Relaxed surfaces of LaTiO2N (I212121)

Miller indices refer to the conventional cell with roughly a = 5.6 Å, b = 7.9 Å, c = 5.6 Å. A slab's termination, or an adsorbate's site, needn't be the most stable one. Unless it was free, the lattice is the bulk crystal's, which may come from another functional.

A (130) slab (20 La, 20 N, 40 O and 20 Ti atoms), relaxed in r2SCAN with the first 36 atoms held:
100
Lattice="9.6932 0 0 -3.2686 10.7726 0 0 0 27.4096" pbc="T T F"
N 5.327 1.616 11.598
N 3.693 7.003 11.598
Ti 2.87 5.282 11.893
Ti 1.235 10.669 11.893
O 1.826 3.495 12.218
O 0.192 8.881 12.218
La 7.615 0.882 12.528
O 6.691 3.928 12.528
La 5.98 6.268 12.528
O 5.056 9.314 12.528
O 2.917 0.885 12.837
O 1.282 6.271 12.837
Ti 1.056 1.791 13.163
Ti -0.579 7.177 13.163
N -0.585 2.764 13.458
N -2.219 8.15 13.458
La 4.382 2.758 13.705
O 3.672 5.098 13.705
La 2.748 8.144 13.705
O 2.038 10.485 13.705
N 0.45 0.137 13.951
N -1.184 5.523 13.951
Ti 7.686 3.803 14.247
Ti 6.052 9.189 14.247
O 6.642 2.015 14.572
O 5.008 7.402 14.572
O 1.813 2.448 14.882
La 1.103 4.789 14.882
O 0.179 7.835 14.882
La -0.531 10.175 14.882
O 6.099 4.791 15.191
O 4.464 10.178 15.191
Ti 5.872 0.311 15.517
Ti 4.237 5.697 15.517
N 4.231 1.284 15.812
N 2.597 6.67 15.812
O 2.669 4.881 7.72
O 1.127 10.109 7.754
O 8.085 1.372 7.955
La 7.694 3.654 8.094
N 1.305 0.495 8.625
Ti 1.083 4.77 8.594
N -0.559 5.712 8.563
Ti -0.501 10.103 8.554
O 6.491 5.538 8.846
La 6.159 0.256 8.888
O 5.489 2.64 8.955
La 4.234 5.911 9.011
N 0.474 3.106 9.11
O 3.485 8.181 9.11
Ti -0.252 1.194 9.248
N -1.035 8.47 9.264
Ti -1.838 6.768 9.479
O 5.103 10.515 10.132
O 3.455 0.025 10.198
La 2.643 2.28 10.18
O 1.75 5.446 10.224
La 1.211 7.831 10.254
O 7.727 2.828 10.372
O 6.127 7.749 10.487
Ti 5.834 3.146 10.737
Ti 4.34 8.677 10.707
N 4.28 4.308 11.005
N 2.641 9.679 11.154
O 0.557 1.288 11.289
O -1.223 6.487 11.279
La -2.195 9.63 11.299
La -0.381 4.21 11.431
La 9.161 1.214 15.976
O 8.58 3.585 16.134
La -1.991 6.771 16.118
O 6.764 9.062 16.111
N 2.015 9.492 16.29
N 3.59 4.088 16.387
Ti 2.928 2.256 16.655
Ti 1.183 7.719 16.718
O 0.172 5.924 16.922
O 1.559 0.932 17.033
O 6.728 1.101 17.147
La 5.916 3.369 17.192
O 5.024 6.381 17.237
La 4.367 8.715 17.205
O -0.52 8.804 17.278
Ti -0.721 4.167 17.926
N 7.359 5.144 18.141
Ti -2.237 9.439 18.129
O 2.134 7.742 18.321
N 5.785 10.627 18.292
O 3.534 2.057 18.431
La 2.766 5.452 18.405
O 1.087 3.871 18.548
La 1.007 10.46 18.527
Ti 7.603 0.867 18.798
N 8.439 2.587 18.842
N 6.58 7.991 18.776
Ti 6.028 6.224 18.865
La 1.093 1.654 19.316
O -1.214 10.335 19.442
O 6.244 0.002 19.635
O 4.659 5.355 19.682

A (130) slab (20 La, 20 N, 40 O and 20 Ti atoms), relaxed in r2SCAN:
100
Lattice="5.6288 0 0 0 18.5513 0 0 0 27.4096" pbc="T T F"
O 1.942 4.032 7.869
O 4.911 13.261 7.974
O 3.92 17.384 8.008
La 1.629 17.675 8.186
N 0.1 1.107 8.418
Ti 1.447 2.447 8.605
Ti 4.272 11.664 8.639
N 2.669 10.635 8.677
O 1.804 15.347 8.953
N 2.841 1.348 9.099
O 4.638 5.67 9.099
La 1.379 5.869 9.094
La 4.256 15.193 9.052
Ti 4.403 0.156 9.326
N 0.006 10.671 9.351
Ti 1.582 9.495 9.576
O 2.664 7.828 9.83
O 0.062 17.269 10.022
La 1.364 12.64 10.097
O 0.955 3.195 10.259
La 4.153 3.397 10.261
O 3.777 12.525 10.266
O 0 8.064 10.436
O 2.755 17.456 10.503
Ti 4.236 6.66 10.594
Ti 1.465 15.864 10.802
N 2.772 5.323 11.085
N 0.007 14.602 11.052
O 4.658 0.957 11.246
O 1.897 10.096 11.342
La 1.471 0.815 11.441
La 4.362 10.029 11.389
N 2.871 14.811 11.543
N 5.617 5.526 11.584
Ti 1.384 4.305 11.94
Ti 4.286 13.527 11.928
O 0.127 12.061 12.144
O 2.857 2.785 12.25
La 4.238 16.869 12.435
La 1.4 7.53 12.456
O 3.831 7.601 12.506
O 1.044 16.712 12.597
O 0.024 3.051 12.905
O 2.932 12.327 12.913
Ti 4.257 1.56 13.166
Ti 1.477 10.851 13.188
N 2.861 0.222 13.423
N 0.056 9.564 13.527
O 1.826 4.994 13.705
La 4.264 4.994 13.705
La 1.525 14.27 13.705
O 4.709 14.27 13.705
N 0.056 0.425 13.883
N 2.861 9.767 13.986
Ti 4.257 8.429 14.244
Ti 1.477 17.689 14.221
O 0.024 6.938 14.505
O 2.932 16.213 14.497
O 1.044 11.828 14.813
O 3.831 2.388 14.904
La 1.4 2.459 14.953
La 4.238 11.672 14.975
O 2.857 7.204 15.16
O 0.127 16.479 15.265
Ti 1.384 5.684 15.47
Ti 4.286 15.013 15.481
N 5.617 4.463 15.826
N 2.871 13.729 15.866
La 1.471 9.174 15.969
La 4.362 18.511 16.02
O 1.897 18.444 16.067
O 4.658 9.032 16.164
N 2.772 4.666 16.325
N 0.007 13.938 16.358
Ti 1.465 12.676 16.607
Ti 4.236 3.329 16.816
O 2.755 11.084 16.907
O 0 1.925 16.974
La 4.153 6.592 17.148
O 3.777 16.015 17.143
O 0.955 6.794 17.151
La 1.364 15.901 17.313
O 0.062 11.272 17.388
O 2.664 2.161 17.579
Ti 1.582 0.494 17.834
Ti 4.403 9.833 18.083
N 0.006 17.869 18.059
La 1.379 4.12 18.316
O 4.638 4.319 18.31
N 2.841 8.641 18.31
La 4.256 13.347 18.358
O 1.804 13.194 18.457
N 2.669 17.905 18.732
Ti 1.447 7.542 18.805
Ti 4.272 16.876 18.77
N 0.1 8.882 18.992
La 1.629 10.866 19.224
O 3.92 11.156 19.402
O 4.911 15.28 19.435
O 1.942 5.957 19.54

A (130) slab (10 La, 10 N, 20 O and 10 Ti atoms), relaxed in r2SCAN with the first 17 atoms held:
50
Lattice="5.6288 0 0 2.8144 9.2756 0 0 0 27.1001" pbc="T T F"
N 5.629 5.567 11.598
Ti 1.407 4.28 11.893
O 2.814 2.762 12.218
O 3.813 7.543 12.528
La 6.996 7.543 12.528
O 5.629 3.048 12.837
Ti 4.222 1.53 13.163
N 2.814 0.243 13.458
O 1.816 4.994 13.705
La 4.262 4.994 13.705
N 5.629 0.471 13.951
Ti 4.222 8.459 14.247
O 5.629 6.941 14.572
La 1.367 2.446 14.882
O 3.813 2.446 14.882
O 2.814 7.227 15.191
Ti 7.036 5.709 15.517
O 1.812 4.059 7.792
O 6.698 8.131 7.965
La 4.403 8.414 8.16
N 5.696 1.131 8.434
Ti 1.415 2.47 8.582
O 4.595 6.117 8.941
La 7.012 5.955 9.013
N 2.826 1.378 9.084
Ti 4.363 0.142 9.315
O 2.848 7.988 9.969
O 6.562 3.218 10.234
La 4.157 3.275 10.316
O 5.563 8.18 10.469
Ti 4.234 6.612 10.794
N 2.795 5.293 11.021
O 4.628 0.95 11.228
La 1.438 0.762 11.438
N 5.613 4.426 15.767
O 4.646 9.189 16.035
La 7.116 9.263 16.099
N 2.774 4.661 16.306
Ti 4.279 3.364 16.768
O 5.586 1.893 16.923
O 6.585 6.651 17.206
La 4.166 6.596 17.279
O 2.618 2.155 17.566
Ti 1.545 0.512 17.821
N 2.795 8.582 18.064
La 1.43 4.165 18.329
O 4.673 4.315 18.3
N 5.489 8.647 18.659
Ti 7.08 7.593 18.802
O 2.1 6.019 19.489

A (121) slab (8 La, 8 N, 16 O and 8 Ti atoms), relaxed in r2SCAN with the first 16 atoms held:
40
Lattice="5.5612 0 0 0.0151 7.9498 0 0 0 26.3635" pbc="T T F"
N 5.043 0.992 11.601
Ti 4.808 7.033 11.741
La 2.052 0.964 11.776
La 2.1 4.996 11.816
Ti 4.913 2.901 11.851
O 4.622 4.968 12.039
O 0.962 6.957 12.942
O 3.29 2.693 12.984
N 0.526 2.983 13.38
O 3.711 7.247 13.388
N 2.33 4.972 14.381
Ti 2.08 3.064 14.521
La 4.934 1.026 14.595
La 4.9 4.944 14.556
Ti 2.2 6.881 14.631
O 1.894 0.998 14.819
N 0.21 2.976 8.072
O 3.784 7.065 8.066
N 2.112 4.98 8.921
Ti 1.729 3.059 8.99
La 4.759 4.937 8.97
La 4.808 1.019 9.053
Ti 2.272 6.876 9.102
O 1.89 0.99 9.209
O 3.729 2.996 10.201
O 0.379 6.76 10.159
O 0.924 3.2 10.731
N 3.183 6.939 10.74
O 3.852 2.961 15.677
O 0.47 6.808 15.661
O 1.034 3.18 16.309
N 3.285 6.951 16.289
Ti 5.097 6.989 17.247
La 2.114 0.984 17.299
N 5.031 1.025 17.32
Ti 4.717 2.929 17.311
La 2.181 5.018 17.387
O 4.87 4.967 17.465
O 3.18 2.962 18.298
O 1.109 6.925 18.29

A (110) slab (12 La, 12 N, 24 O and 12 Ti atoms), relaxed in r2SCAN with the first 28 atoms held:
60
Lattice="5.6288 0 0 0 9.5928 0 0 0 29.2965" pbc="T T F"
O 2.814 3.699 12.173
O 0 8.495 12.173
La 1.448 1.577 12.372
O 4.631 1.577 12.372
O 1.816 6.373 12.372
La 4.262 6.373 12.372
O 0 4.252 12.572
O 2.814 9.048 12.572
Ti 4.222 3.089 13.6
Ti 1.407 7.885 13.6
N 2.814 2.112 14.489
N 0 6.909 14.489
La 1.367 4.731 14.648
O 3.813 4.731 14.648
O 0.998 9.527 14.648
La 4.181 9.527 14.648
N 0 2.553 14.807
N 2.814 7.349 14.807
Ti 1.407 1.576 15.696
Ti 4.222 6.372 15.696
O 2.814 0.413 16.725
O 0 5.21 16.725
O 1.816 3.088 16.924
La 4.262 3.088 16.924
La 1.448 7.884 16.924
O 4.631 7.884 16.924
O 0 0.966 17.124
O 2.814 5.763 17.124
O 1.705 2.52 7.592
La 1.301 4.73 7.878
O 4.605 4.625 8.125
O 0.322 7.039 8.175
Ti 1.412 1.642 9.148
Ti 4.487 6.305 9.061
N 0.029 0.564 9.842
N 2.629 5.467 9.816
O 0.985 3.206 10.105
O 3.829 7.915 10.126
N 2.846 1.088 10.19
La 4.209 3.25 10.173
La 1.405 7.951 10.165
N 5.528 5.74 10.423
Ti 4.27 0.022 10.99
Ti 1.48 4.878 11.172
Ti 4.295 9.38 18.125
Ti 1.456 4.643 18.307
N 2.714 8.518 18.873
La 1.394 1.415 19.124
N 0.031 3.577 19.107
La 4.219 6.306 19.132
O 3.799 1.459 19.191
O 1.015 6.343 19.171
N 2.844 4.1 19.455
N 5.443 8.791 19.48
Ti 4.226 3.023 20.148
Ti 1.672 7.952 20.236
O 3.137 7.219 21.122
O 1.791 0.039 21.171
La 4.115 9.528 21.419
O 4.519 2.145 21.704

A (100) slab (8 La, 8 N, 16 O and 8 Ti atoms), relaxed in r2SCAN with the first 16 atoms held:
40
Lattice="5.6288 0 0 0 7.7786 0 0 0 26.8678" pbc="T T F"
Ti 4.222 0 11.919
La 1.448 1.945 12.03
O 4.631 1.945 12.03
La 1.367 5.834 12.03
O 3.813 5.834 12.03
Ti 4.222 3.889 12.141
O 2.814 0.341 13.434
N 2.814 3.618 13.434
N 0 4.161 13.434
O 0 7.438 13.434
Ti 1.407 3.889 14.726
O 0.998 1.945 14.837
La 4.181 1.945 14.837
O 1.816 5.834 14.837
La 4.262 5.834 14.837
Ti 1.407 0 14.948
O 3.114 0.059 8.209
N 5.155 3.941 8.211
Ti 1.02 3.901 9.133
O 1.167 1.921 9.198
La 4.218 1.875 9.242
O 1.622 5.775 9.182
Ti 1.605 0.008 9.32
La 4.082 5.77 9.284
N 5.415 7.56 10.437
O 3.044 3.627 10.47
N 2.624 0.189 10.809
O 0.189 4.119 10.803
O 3.004 3.659 16.065
N 5.438 7.59 16.058
N 2.6 0.219 16.43
O 0.23 4.152 16.398
Ti 4.42 7.771 17.548
La 1.268 2.009 17.584
La 1.404 5.904 17.626
O 4.436 2.004 17.686
Ti 3.834 3.877 17.735
O 3.982 5.857 17.67
N 2.34 3.837 18.657
O 0.299 7.72 18.659
